Relaxed point defects in AlN (Fm-3m)

Each is one defect in a periodic cell, named by the atoms that it adds and removes. Nearby atoms may have rearranged, and its site needn't be the most stable one. Unless it was free, the lattice is the bulk crystal's, which may come from another functional.

Hg in place of one Al atom (Al79HgN80, atomic moments summing to 0.8 μB), loosely relaxed in r2SCAN:
160
Lattice="-4.0379 8.0758 8.0758 -8.0758 8.0758 -4.0379 -4.0379 -8.0758 8.0758" pbc="T T T"
N -4.038 4.038 -2.019
Al -8.077 6.016 -2.013
N -6.059 6.057 -2.025
N -8.077 8.077 -1.89
Hg 0 0 0
N -4.057 2.037 -0.001
Al -2.037 2.05 0
Al -8.077 4.031 0.005
N -6.06 4.042 0
Al -4.046 4.047 -0.001
N -8.077 6.049 0.007
Al -6.06 6.057 0
Al -8.079 8.076 0.049
Al -6.057 0 2.019
N -4.059 0 2.031
Al -2.056 0.001 2.03
N -10.095 2.02 2.024
Al -8.069 2.023 2.022
N -6.057 2.024 2.019
Al -4.045 2.023 2.016
N -2.019 2.02 2.014
Al -10.092 4.048 2.019
N -8.074 4.04 2.018
Al -6.057 4.042 2.019
N -4.04 4.04 2.02
N -10.094 6.062 2.017
Al -8.075 6.051 2.021
N -6.057 6.058 2.019
Al -10.1 8.076 2.019
N -8.077 8.076 2.023
Al -6.057 8.076 2.019
N -10.094 10.09 2.017
Al -8.075 10.1 2.021
Al -10.092 12.104 2.019
N -2.019 -4.038 4.038
Al -6.053 -2.028 4.037
N -4.039 -2.014 4.032
Al -2.019 -2.02 4.037
N -9.916 0 4.038
Al -8.018 0 4.039
N -6.054 0 4.041
Al -4.046 0 4.038
N -2.029 0 4.043
N -8.057 2.037 4.039
Al -6.054 2.029 4.037
N -4.039 2.015 4.032
Al -2.019 2.02 4.037
Al -10.076 2.05 4.037
Al -8.068 4.047 4.038
N -6.054 4.043 4.037
Al -4.036 4.031 4.033
N -2.019 4.038 4.038
N -10.074 4.065 4.037
N -4.036 6.05 4.031
Al -10.085 6.063 4.036
N -8.07 6.063 4.036
Al -6.053 6.057 4.038
N -10.098 8.076 4.032
Al -8.078 8.076 4.034
N -6.062 8.076 4.029
Al -10.085 10.089 4.036
N -8.07 10.089 4.036
N -10.074 12.087 4.037
N -4.038 -4.011 6.038
Al -4.039 -2.013 6.047
Al -4.039 2.013 6.047
N -4.037 4.011 6.038
Al -10.097 8.076 6.05
N -8.093 8.076 6.041
Al -6.09 8.075 6.043
Al -6.058 -4.03 6.057
Al -8.072 -2.022 6.056
N -6.057 -2.016 6.057
Al -10.061 0.001 6.07
N -8.058 0 6.073
Al -6.054 0 6.064
N -4.041 0 6.057
N -10.097 2.019 6.051
Al -8.072 2.022 6.056
N -6.057 2.016 6.057
Al -12.115 2.061 6.063
Al -10.093 4.046 6.056
N -8.076 4.038 6.057
Al -6.058 4.03 6.057
N -12.114 4.065 6.075
Al -4.037 6.015 6.051
Al -12.112 6.063 6.067
N -10.095 6.06 6.057
Al -8.079 6.054 6.058
N -6.055 6.057 6.063
N -12.111 8.076 6.057
Al -12.112 10.089 6.067
N -10.094 10.092 6.057
Al -8.079 10.098 6.058
N -12.114 12.087 6.076
Al -10.093 12.106 6.056
N -4.038 -5.849 8.075
N -6.077 -4.011 8.076
Al -4.038 -3.97 8.076
N -8.082 -2.013 8.077
Al -6.066 -2.013 8.077
N -4.038 -2.005 8.076
N -10.09 0 8.085
Al -8.073 0 8.08
N -6.053 0 8.082
Al -4.038 0 8.076
N -12.115 2.026 8.082
Al -10.098 2.019 8.076
N -8.082 2.013 8.077
Al -6.066 2.013 8.077
N -4.038 2.005 8.076
Al -12.115 4.045 8.08
N -10.098 4.033 8.076
Al -8.084 4.029 8.075
N -6.077 4.011 8.076
Al -4.038 3.97 8.076
N -4.038 5.85 8.076
Al -10.098 6.047 8.076
N -8.094 6.039 8.075
Al -6.075 6.026 8.076
N -12.112 6.061 8.082
N -14.122 8.076 8.07
Al -12.106 8.076 8.076
N -10.098 8.076 8.073
Al -8.133 8.076 8.075
N -6.235 8.076 8.075
N -12.112 10.09 8.082
Al -10.098 10.104 8.076
Al -6.059 -4.028 10.095
Al -8.077 -2.024 10.093
N -6.057 -2.014 10.097
N -8.075 0 10.091
Al -6.051 0 10.095
N -10.095 2.018 10.095
Al -8.077 2.024 10.093
N -6.057 2.014 10.097
N -12.112 4.036 10.094
Al -10.095 4.035 10.095
N -8.078 4.036 10.096
Al -6.059 4.028 10.095
N -14.132 6.056 10.1
Al -12.106 6.053 10.098
N -10.095 6.052 10.095
Al -8.083 6.053 10.091
N -6.056 6.056 10.09
Al -14.096 8.075 10.084
N -12.092 8.076 10.082
Al -6.057 -2.02 12.115
Al -8.072 0 12.065
Al -10.091 2.019 12.113
N -8.074 2.027 12.107
Al -6.057 2.02 12.115
Al -12.106 4.029 12.114
N -10.091 4.034 12.113
Al -8.074 4.045 12.109
Al -14.114 6.026 12.114
N -12.095 6.039 12.115
N -8.074 -0.001 14.004
N -10.092 2.019 14.138
Al -8.075 2.06 14.126

Hg in place of one Al atom (Al79HgN80, charge +2, atomic moments summing to 0.8 μB), relaxed in r2SCAN:
160
Lattice="-4.0379 8.0758 8.0758 -8.0758 8.0758 -4.0379 -4.0379 -8.0758 8.0758" pbc="T T T"
N -4.038 4.038 -2.019
Al -8.076 5.997 -1.993
N -6.063 6.058 -2.027
N -8.075 8.077 -1.947
Hg 0 0 0
N -4.046 2.023 0.001
Al -2.052 2.075 0
Al -8.077 4.026 0.008
N -6.059 4.039 0
Al -4.048 4.051 -0.001
Al -10.096 6.053 0.004
N -8.075 6.059 0.002
Al -6.057 6.053 0.003
N -10.09 8.076 0.004
Al -10.096 10.098 0.005
Al -8.079 8.076 0.076
Al -6.057 0 2.019
N -4.047 0 2.018
N -10.1 2.017 2.026
Al -8.067 2.026 2.018
N -6.057 2.021 2.019
Al -4.047 2.026 2.02
N -2.014 2.017 2.012
N -8.075 4.041 2.02
Al -6.057 4.04 2.019
N -4.038 4.041 2.019
Al -10.09 4.053 2.017
N -10.091 6.063 2.019
Al -8.074 6.051 2.03
N -6.057 6.059 2.019
Al -10.1 8.076 2.03
N -8.073 8.076 2.032
Al -6.057 8.076 2.019
N -10.091 10.088 2.019
Al -8.074 10.1 2.03
Al -10.09 12.099 2.017
Al -2.064 0 2.054
N -2.019 -4.038 4.038
Al -6.048 -2.026 4.037
N -4.035 -2.014 4.032
N -9.994 0 4.037
Al -8.003 0 4.037
N -6.047 0 4.036
Al -4.044 0 4.043
N -8.068 2.023 4.037
Al -6.048 2.026 4.037
N -4.034 2.014 4.032
Al -10.061 2.075 4.038
N -6.054 4.04 4.038
Al -4.036 4.026 4.03
N -2.019 4.038 4.038
N -10.085 4.061 4.038
Al -8.066 4.051 4.039
Al -10.087 6.068 4.04
N -8.07 6.062 4.043
Al -6.056 6.053 4.035
N -4.039 6.06 4.036
N -10.095 8.076 4.041
Al -8.082 8.076 4.036
N -6.05 8.076 4.037
Al -10.087 10.084 4.04
N -8.07 10.089 4.043
N -10.085 12.09 4.038
N -4.037 -4.014 6.047
Al -4.037 -2.007 6.049
N -10.1 2.018 6.049
Al -4.037 2.008 6.049
N -4.037 4.015 6.047
Al -4.038 5.998 6.031
Al -6.103 8.076 6.024
Al -6.06 -4.024 6.054
Al -8.069 -2.024 6.056
N -6.056 -2.013 6.054
Al -10.049 0 6.09
N -8.067 0 6.056
Al -6.049 0 6.061
N -4.035 0 6.054
Al -8.069 2.024 6.056
N -6.056 2.014 6.054
Al -12.113 2.078 6.083
N -8.076 4.038 6.057
Al -6.06 4.024 6.054
N -12.115 4.061 6.066
Al -10.092 4.052 6.06
Al -12.115 6.068 6.065
N -10.096 6.062 6.06
Al -8.082 6.052 6.057
N -6.051 6.058 6.065
N -12.116 8.076 6.06
Al -10.102 8.076 6.053
N -8.084 8.076 6.058
Al -12.115 10.083 6.065
N -10.096 10.089 6.06
Al -8.082 10.1 6.057
N -12.115 12.09 6.067
Al -10.092 12.1 6.06
N -4.038 -5.897 8.076
N -6.067 -4.014 8.076
Al -4.038 -3.954 8.076
N -8.081 -2.013 8.071
Al -6.065 -2.008 8.074
N -4.038 -2.001 8.076
N -10.101 0 8.076
Al -8.07 0 8.078
N -6.057 0 8.073
Al -4.038 0 8.076
N -12.113 2.016 8.078
Al -10.095 2.023 8.079
N -8.081 2.013 8.071
Al -6.065 2.008 8.074
N -4.038 2.001 8.076
N -10.097 4.036 8.075
Al -8.086 4.025 8.075
N -6.067 4.015 8.076
Al -4.038 3.954 8.076
Al -12.115 4.05 8.084
N -4.038 5.897 8.076
Al -10.103 6.05 8.077
Al -6.09 6.001 8.076
N -12.117 6.062 8.081
N -8.084 6.053 8.077
Al -12.107 8.076 8.071
N -10.105 8.076 8.078
Al -8.149 8.076 8.077
N -6.158 8.076 8.077
N -12.117 10.09 8.082
Al -10.103 10.102 8.077
Al -6.062 -4.023 10.097
Al -8.077 -2.024 10.084
N -6.06 -2.012 10.095
N -8.078 0 10.082
Al -6.052 0 10.084
N -10.095 2.017 10.095
Al -8.077 2.024 10.084
N -6.06 2.013 10.095
N -12.113 4.035 10.095
Al -10.095 4.036 10.095
N -8.076 4.035 10.094
Al -6.061 4.023 10.097
N -14.138 6.059 10.102
Al -12.105 6.05 10.094
N -10.095 6.055 10.095
Al -8.084 6.05 10.096
N -6.051 6.059 10.088
Al -14.087 8.075 10.06
N -12.105 8.076 10.096
Al -8.073 0 12.038
Al -6.056 -2.023 12.109
N -6.061 0 12.11
Al -10.094 2.023 12.111
N -8.076 2.017 12.112
Al -6.056 2.023 12.109
Al -12.103 4.025 12.115
N -10.092 4.037 12.114
Al -8.074 4.05 12.106
Al -14.099 6.001 12.114
N -12.106 6.053 12.113
N -8.077 -0.001 14.061
N -10.089 2.018 14.141
Al -8.076 2.079 14.107

B in place of one N atom (Al39BN38, charge +2, atomic moments summing to 1.3 μB), loosely relaxed in r2SCAN:
78
Lattice="-6.0568 4.0379 6.0568 -6.0568 -6.0568 4.0379 6.0568 4.0379 6.0568" pbc="T T T"
N -2.009 -2.009 2.021
Al -2.045 -0.004 2.023
N 0.026 0.036 2.024
Al -4.015 -4.026 3.903
Al -6.053 -6.048 4.04
N -4.039 -2.011 4.03
Al -2.013 -2.013 4.033
Al -4.038 0.016 4.024
N -2.02 0.004 4.038
Al -0.004 -0.001 4.04
N -4.035 2.027 4.044
N -0.008 2.023 4.041
Al -2.038 2.025 4.054
Al 1.999 2.012 4.169
N -2.043 -2.05 6.049
Al -4.064 -1.88 6.042
Al -2.011 0.021 6.05
Al -6.222 -4.01 6.077
B -4.037 -4.036 6.055
N -6.066 -2.012 6.054
Al -6.072 0.021 6.051
N -4.036 0.027 6.055
N -0.007 -0.005 6.051
N -6.06 2.03 6.057
Al -4.036 2.014 6.051
N -2.019 2.023 6.06
Al -0.014 2.026 6.072
N 2.017 2.022 6.08
N -8.077 -2.015 8.072
Al -6.064 -2.012 8.081
N -4.043 -2.025 8.063
Al -2.021 -2.023 8.071
Al -8.06 -0.002 8.058
N -6.055 0.001 8.07
Al -4.038 0.009 8.078
N -2.014 -0.006 8.073
Al -0.004 -0.006 8.055
Al -6.062 2.003 8.08
N -4.037 1.996 8.075
Al -2.002 2.003 8.079
N 0 2.013 8.077
Al 2.018 2.03 8.068
Al -4.01 3.903 8.088
N -2.007 4.036 8.076
Al 0.02 4.023 8.076
N 2.016 4.039 8.077
N -10.088 -2.008 10.105
Al -8.066 -2.021 10.086
N -6.053 -2.018 10.095
Al -4.042 -2.008 10.107
N -2.019 -2.015 10.096
N -8.066 0 10.089
Al -6.036 -0.001 10.076
N -4.038 -0.003 10.086
Al -2.042 -0.002 10.084
N 0.019 0.007 10.118
N -6.053 2.019 10.092
Al -4.036 2.007 10.105
N -2.02 2.016 10.092
Al -0.006 2.025 10.089
N -4.035 4.035 10.099
Al -2.011 4.037 10.097
N 0.003 4.046 10.095
N -2.036 6.054 10.068
Al 0.025 6.063 10.103
Al -7.908 -0.023 12.091
N -6.018 0.003 12.111
Al -4.037 0.002 12.112
N -2.056 0.002 12.113
Al -6.028 2.027 12.107
N -4.032 2.023 12.109
Al -2.037 2.038 12.11
Al -4.035 4.032 12.118
N -2.017 4.049 12.109
Al -2.013 6.068 12.132
N -6.055 2.02 14.128
Al -4.032 2.013 14.118
N -4.034 4.04 14.107

B in place of one N atom (Al39BN38, charge +4), loosely relaxed in r2SCAN:
78
Lattice="-6.0568 4.0379 6.0568 -6.0568 -6.0568 4.0379 6.0568 4.0379 6.0568" pbc="T T T"
N -1.987 -1.992 2.027
Al -2.053 0.014 2.022
N 0.101 0.102 2.106
B 0.982 0.982 3.055
Al -4.027 -4.032 3.904
N 0.101 1.936 3.935
Al -2.05 -2.056 4.03
Al -4.039 0.024 4.023
N -2.043 0.004 4.038
N -4.03 2.045 4.026
Al -2.052 2.029 4.019
N -4.033 -2.049 4.061
Al -0.188 -0.183 4.214
Al 2.187 2.181 4.214
Al -6.239 -3.874 5.897
N -6.026 -2.006 6.039
N -2.04 -2.044 6.046
Al -4.025 -1.889 6.04
Al -6.054 0.029 6.042
N -4.032 0.034 6.048
Al -4.031 2.006 6.015
N -1.987 2.033 6.026
Al -2.044 0.029 6.081
N -0.004 0.003 6.07
Al 0.014 2.03 6.087
N 2.036 2.038 6.076
N -6.041 2.057 6.072
Al -3.867 3.865 7.913
N -8.043 -2.024 8.047
Al -6.037 -1.975 8.049
N -4.019 -2.011 8.041
Al -8.057 0.009 8.049
Al -1.973 -1.984 8.064
N -6.056 0.007 8.063
Al -4.032 0.014 8.068
N -2.006 0.007 8.069
Al 0.008 0.008 8.062
Al -6.041 1.986 8.079
N -4.018 2.004 8.06
Al -1.97 1.998 8.071
N 0.015 2.031 8.073
Al 2.034 2.039 8.067
Al 0.032 4.046 8.065
N 2.026 4.044 8.08
N -2 4.07 8.059
Al -8.025 -2.012 10.043
N -4.119 4.143 9.991
N -10.079 -1.986 10.083
N -6.036 -2.028 10.056
Al -4.03 -1.98 10.126
N -1.988 -2.005 10.108
N -8.098 -0.004 10.113
Al -6.038 -0.003 10.078
N -4.035 0.001 10.075
Al -2.053 0.006 10.056
N 0.028 0.015 10.085
N -6.054 1.999 10.092
Al -4.033 1.99 10.079
N -2.028 2.053 10.079
Al 0.015 2.065 10.059
Al -1.967 4.063 10.076
N 0.019 4.06 10.09
N -2.002 6.075 10.065
Al 0.031 6.071 10.095
Al -7.937 0.009 12.099
N -6.018 0.003 12.099
Al -4.033 0.016 12.101
N -2.042 0.019 12.095
Al -6.028 1.994 12.138
N -4.035 2.06 12.076
Al -2.053 2.073 12.092
Al -4.034 4.062 12.135
N -2.025 4.064 12.078
Al -1.97 6.078 12.153
N -6.038 2.031 14.12
Al -4.021 2.027 14.104
N -4.018 4.051 14.1
Al -6.04 2.037 16.109

B in place of one N atom (Al39BN38, charge +3, atomic moments summing to 0.5 μB), loosely relaxed in r2SCAN:
78
Lattice="-6.0568 4.0379 6.0568 -6.0568 -6.0568 4.0379 6.0568 4.0379 6.0568" pbc="T T T"
N -1.99 -1.994 2.013
Al -2.04 0.015 2.019
N 0.054 0.058 2.109
B 0.935 0.939 3.099
Al -3.994 -4.001 3.968
Al -2.044 -2.052 4.013
N -4.026 -2.001 4.013
Al -4.036 0.019 4.018
N -2.045 0.001 4.04
N 0.055 1.93 3.98
N -4.029 2.041 4.028
Al -2.04 2.023 4.022
Al -0.204 -0.202 4.244
Al 2.169 2.165 4.173
Al -6.193 -3.888 5.907
N -6.02 -2.011 6.033
Al -3.992 -1.957 6.011
N -1.992 -1.996 6.042
Al -6.043 0.023 6.04
N -4.032 0.02 6.045
Al -4.031 2.01 6.021
N -2 2.033 6.036
Al -2.05 0.024 6.091
N -0.002 0.004 6.086
Al 0.009 2.025 6.075
N 2.036 2.039 6.064
N -6.042 2.055 6.065
Al -3.885 3.91 7.927
N -8.038 -2.027 8.047
Al -6.03 -1.981 8.044
N -4.015 -2.015 8.04
Al -8.053 0.01 8.049
Al -1.972 -1.98 8.064
N -6.042 0.006 8.05
Al -4.031 0.012 8.059
N -2.005 0.014 8.078
Al 0.02 0.015 8.068
Al -6.041 1.998 8.075
N -4.021 2.018 8.06
Al -1.982 2.01 8.069
N 0.01 2.039 8.066
Al 2.035 2.042 8.062
N -2.007 4.077 8.058
Al 0.023 4.059 8.059
N 2.027 4.056 8.065
Al -8.028 -2.009 10.043
N -4.127 4.1 10.037
N -10.076 -1.98 10.088
N -6.036 -2.029 10.054
Al -4.028 -1.985 10.117
N -1.986 -2.003 10.102
N -8.051 0.002 10.064
Al -6.04 -0.002 10.075
N -4.033 0.006 10.072
Al -2.045 0.011 10.064
N 0.034 0.021 10.086
N -6.054 1.993 10.094
Al -4.036 2.003 10.082
N -2.024 2.055 10.078
Al 0.02 2.068 10.053
Al -1.975 4.066 10.075
N 0.014 4.064 10.086
N -2.009 6.078 10.064
Al 0.024 6.072 10.088
Al -8.007 0.041 12.069
N -6.035 0.005 12.101
Al -4.031 0.014 12.102
N -2.026 0.019 12.093
Al -6.03 1.987 12.148
N -4.032 2.046 12.09
Al -2.044 2.06 12.092
Al -4.037 4.057 12.132
N -2.023 4.057 12.079
Al -1.977 6.076 12.142
N -6.034 2.033 14.13
Al -4.016 2.033 14.114
N -4.016 4.051 14.113
Al -6.034 2.04 16.115

B in place of one N atom (Al80BN79, charge -2), relaxed in r2SCAN:
160
Lattice="-4.0379 8.0758 8.0758 -8.0758 8.0758 -4.0379 -4.0379 -8.0758 8.0758" pbc="T T T"
Al -8.08 6.061 -2.018
N -6.057 6.058 -2.019
N -8.133 8.02 -2.021
N -4.032 2.019 -0.01
Al -2.015 2.019 -0.009
N -10.092 4.037 0.005
Al -8.073 4.042 0.005
N -6.051 4.039 -0.003
Al -4.032 4.042 -0.003
N -8.081 6.05 0.005
Al -6.056 6.062 0.004
Al -8.071 8.083 -0.008
Al -6.053 0 2.022
N -4.033 0.001 2.016
Al -2.016 -0.003 2.017
N -10.09 2.019 2.018
Al -8.067 2.019 2.023
N -6.032 2.019 2.001
Al -4.028 2.019 2.014
N -2.019 2.019 2.014
Al -10.093 4.041 2.022
N -8.067 4.042 2.011
Al -6.053 4.037 2.022
N -4.033 4.037 2.016
N -6.054 6.042 2.033
N -10.098 6.072 2.004
Al -8.076 6.057 2.019
Al -10.098 8.076 2.015
N -8.085 8.071 2.026
Al -6.058 8.073 2.016
N -10.119 10.095 2.036
Al -8.085 10.095 2.015
Al -10.098 12.113 2.015
Al -6.056 -2.015 4.037
N -4.038 -2.019 4.037
Al -2.019 -2.015 4.038
N -10.094 -0.056 3.98
Al -12.107 0.007 4.042
Al -8.08 0.007 4.044
N -6.045 -0.002 4.034
Al -4.038 -0.001 4.037
N -2.031 -0.002 4.041
N -8.016 2.019 3.981
Al -6.056 2.019 4.036
N -4.038 2.019 4.037
Al -2.019 2.019 4.039
Al -12.107 4.031 4.042
Al -8.08 4.03 4.044
N -6.044 4.04 4.034
Al -4.038 4.039 4.038
N -2.031 4.04 4.041
N -10.093 4.094 3.98
Al -10.096 6.052 4.033
N -8.071 6.064 4.032
Al -6.056 6.053 4.037
N -4.038 6.057 4.037
N -10.101 8.074 4.04
Al -8.079 8.072 4.032
N -6.059 8.077 4.032
Al -10.103 10.095 4.037
N -8.086 10.095 4.032
N -10.101 12.115 4.04
Al -10.093 2.019 4.073
N -4.041 -4.036 6.044
Al -8.075 10.095 6.049
Al -6.054 -4.038 6.052
Al -8.072 -2.014 6.055
N -6.042 -2.034 6.053
Al -4.038 -2.023 6.056
N -8.018 -0.056 6.058
Al -10.095 0.036 6.056
Al -6.06 -0.003 6.058
N -4.043 0.001 6.059
Al -12.078 2.019 6.055
B -10.095 2.019 6.056
Al -8.111 2.019 6.057
N -6.056 2.019 6.061
Al -4.048 2.019 6.06
Al -10.095 4.002 6.056
Al -6.06 4.041 6.058
N -4.043 4.037 6.059
N -12.171 4.094 6.055
N -8.018 4.094 6.058
Al -12.118 6.052 6.058
N -10.095 6.055 6.056
Al -8.071 6.052 6.055
N -6.043 6.072 6.053
Al -4.038 6.061 6.056
N -12.111 8.074 6.063
Al -10.095 8.067 6.056
N -8.078 8.074 6.05
Al -6.054 8.076 6.052
Al -12.114 10.095 6.064
N -10.095 10.095 6.056
N -12.111 12.115 6.063
Al -10.095 12.123 6.057
N -8.078 12.115 6.05
N -4.095 -6.057 8.016
Al -10.097 2.019 8.04
N -6.064 -4.033 8.066
N -8.07 -2.026 8.08
Al -6.057 -2.019 8.075
N -4.043 -2.012 8.07
N -10.096 -0.055 8.133
Al -8.083 0.008 8.071
N -6.049 -0.004 8.085
Al -4.043 -0.004 8.078
N -12.173 2.019 8.132
N -8.019 2.019 8.135
Al -6.061 2.019 8.085
N -4.043 2.019 8.085
Al -12.109 4.03 8.068
Al -8.083 4.03 8.071
N -6.05 4.042 8.085
Al -4.043 4.041 8.078
N -10.096 4.094 8.133
N -4.043 6.049 8.07
N -12.119 6.064 8.081
Al -10.094 6.052 8.08
N -8.07 6.064 8.08
Al -6.057 6.057 8.075
N -14.13 8.076 8.081
Al -12.111 8.072 8.081
N -10.088 8.074 8.073
Al -8.07 8.072 8.073
N -6.064 8.071 8.066
Al -14.128 10.095 8.085
N -12.103 10.095 8.081
Al -10.087 10.095 8.076
Al -6.054 -4.035 10.093
Al -8.075 -2.015 10.094
N -6.071 -2.004 10.097
N -8.073 -0.001 10.107
Al -6.06 0.001 10.098
N -10.099 2.019 10.094
Al -8.075 2.019 10.094
N -6.04 2.019 10.119
N -12.123 4.042 10.102
Al -10.096 4.041 10.091
N -8.073 4.039 10.107
Al -6.06 4.037 10.098
N -14.136 6.042 10.08
N -6.071 6.041 10.097
Al -12.114 6.057 10.094
N -10.092 6.072 10.109
Al -8.075 6.053 10.094
Al -14.131 8.073 10.097
N -12.104 8.071 10.087
Al -6.057 -2.023 12.114
Al -8.076 -0.001 12.113
Al -10.099 2.019 12.103
N -8.076 2.019 12.113
Al -12.117 4.042 12.108
N -10.097 4.037 12.108
Al -8.076 4.039 12.113
N -12.109 6.05 12.108
Al -14.134 6.061 12.109
N -8.079 -0.002 14.12
N -10.112 2.019 14.107
Al -8.077 2.019 14.132

B in place of one N atom (Al80BN79, atomic moments summing to 1.2 μB), relaxed in r2SCAN:
160
Lattice="-4.0379 8.0758 8.0758 -8.0758 8.0758 -4.0379 -4.0379 -8.0758 8.0758" pbc="T T T"
Al -8.093 6.042 -2.016
N -6.061 6.049 -2.015
N -8.12 8.031 -2.009
N -4.034 2.019 -0.005
Al -2.021 2.019 -0.004
Al -8.076 4.038 0
N -6.055 4.036 -0.002
Al -4.036 4.038 -0.002
N -8.084 6.047 0.004
Al -6.06 6.043 0.015
Al -8.093 8.059 0.016
N -4.04 -0.004 2.018
Al -2.033 -0.018 2.022
N -10.089 2.024 2.011
Al -8.057 2.023 2.005
N -6.04 2.02 2.004
Al -4.034 2.017 2.014
N -2.027 2.015 2.022
N -8.067 4.043 2.009
Al -6.049 4.039 2.017
N -4.032 4.038 2.016
Al -10.092 4.055 2.007
N -6.053 6.047 2.028
N -10.099 6.067 2.01
Al -8.076 6.057 2.019
Al -10.103 8.075 2.021
N -8.084 8.071 2.029
Al -6.06 8.059 2.032
N -10.111 10.094 2.034
Al -8.095 10.091 2.033
Al -10.096 12.114 2.021
Al -6.06 -2.019 4.039
N -4.045 -2.022 4.038
Al -2.027 -2.021 4.039
Al -12.108 0.004 4.044
N -10.094 -0.001 4.036
Al -8.08 0.006 4.042
N -6.055 -0.001 4.037
Al -4.042 -0.005 4.04
N -2.033 -0.006 4.043
N -8.03 2.03 3.993
Al -6.042 2.023 4.022
N -4.038 2.019 4.038
Al -10.057 2.056 3.974
Al -12.108 4.035 4.043
N -6.043 4.044 4.033
Al -4.034 4.043 4.036
N -2.02 4.039 4.039
N -10.085 4.083 3.994
Al -8.058 4.055 4.022
Al -10.092 6.071 4.023
N -8.068 6.067 4.034
Al -6.049 6.06 4.037
N -4.031 6.061 4.038
N -10.097 8.078 4.04
Al -8.076 8.076 4.038
N -6.054 8.078 4.039
Al -10.101 10.095 4.042
N -8.08 10.094 4.04
N -10.096 12.114 4.041
N -12.112 14.131 4.039
Al -2.034 2.015 4.054
Al -8.011 2.056 6.02
Al -10.058 4.103 6.02
N -8.031 4.083 6.047
Al -6.056 -4.038 6.057
N -4.04 -4.038 6.056
Al -8.075 -2.023 6.058
N -6.059 -2.02 6.058
Al -4.041 -2.02 6.057
Al -10.131 -0.064 6.093
N -8.074 -0.001 6.057
Al -6.055 -0.003 6.058
N -4.044 0.001 6.06
Al -12.179 1.982 6.094
B -10.095 2.019 6.057
N -6.049 2.024 6.054
Al -4.042 2.021 6.061
N -12.116 4.04 6.057
N -4.036 4.042 6.058
Al -6.043 4.056 6.054
Al -12.115 6.061 6.056
N -10.091 6.065 6.053
Al -8.059 6.072 6.054
N -6.042 6.071 6.056
Al -4.032 6.064 6.059
N -12.114 8.077 6.058
Al -10.094 8.076 6.056
N -8.073 8.08 6.055
Al -6.05 8.08 6.058
Al -12.115 10.094 6.058
N -10.095 10.095 6.057
Al -8.075 10.095 6.055
N -12.116 12.11 6.059
Al -10.095 12.113 6.058
N -8.076 12.113 6.056
N -4.039 -6.056 8.075
N -6.057 -4.039 8.075
N -8.074 -2.021 8.075
Al -6.057 -2.019 8.076
N -4.04 -2.016 8.076
N -10.105 -0.045 8.119
Al -8.081 0.004 8.071
N -6.056 0.002 8.076
Al -4.04 0 8.078
N -12.16 2.009 8.121
Al -10.132 1.982 8.14
N -8.075 2.019 8.077
Al -6.055 2.019 8.08
N -4.043 2.019 8.081
Al -12.11 4.032 8.072
N -10.096 4.039 8.077
Al -8.081 4.034 8.07
N -6.056 4.037 8.076
Al -4.038 4.039 8.078
Al -14.13 6.057 8.075
N -12.113 6.059 8.074
Al -10.096 6.061 8.076
N -8.078 6.059 8.075
Al -6.057 6.057 8.076
N -14.13 8.077 8.076
Al -12.112 8.076 8.075
N -10.094 8.076 8.073
Al -8.075 8.075 8.074
N -6.058 8.077 8.075
Al -14.131 10.096 8.076
N -12.11 10.096 8.074
Al -10.089 10.095 8.072
Al -6.059 -4.035 10.094
Al -8.073 -2.018 10.094
N -6.055 -2.017 10.094
N -8.074 0 10.096
Al -6.058 0.001 10.094
N -10.101 2.014 10.103
Al -8.076 2.017 10.098
N -6.058 2.019 10.098
N -12.116 4.038 10.098
Al -10.098 4.038 10.098
N -8.082 4.032 10.096
Al -6.064 4.035 10.094
N -6.072 6.043 10.096
N -14.13 6.058 10.095
Al -12.114 6.057 10.095
N -10.097 6.056 10.095
Al -8.081 6.05 10.092
Al -14.129 8.076 10.091
N -12.112 8.076 10.091
Al -10.094 8.075 10.093
Al -8.073 0.001 12.113
Al -10.096 2.018 12.113
N -8.076 2.019 12.114
Al -12.115 4.038 12.115
N -10.097 4.036 12.114
Al -8.079 4.037 12.115
N -6.06 4.036 12.113
Al -14.132 6.053 12.113
N -12.115 6.056 12.115
N -8.069 0.006 14.131
N -10.094 2.019 14.129
Al -8.076 2.021 14.129
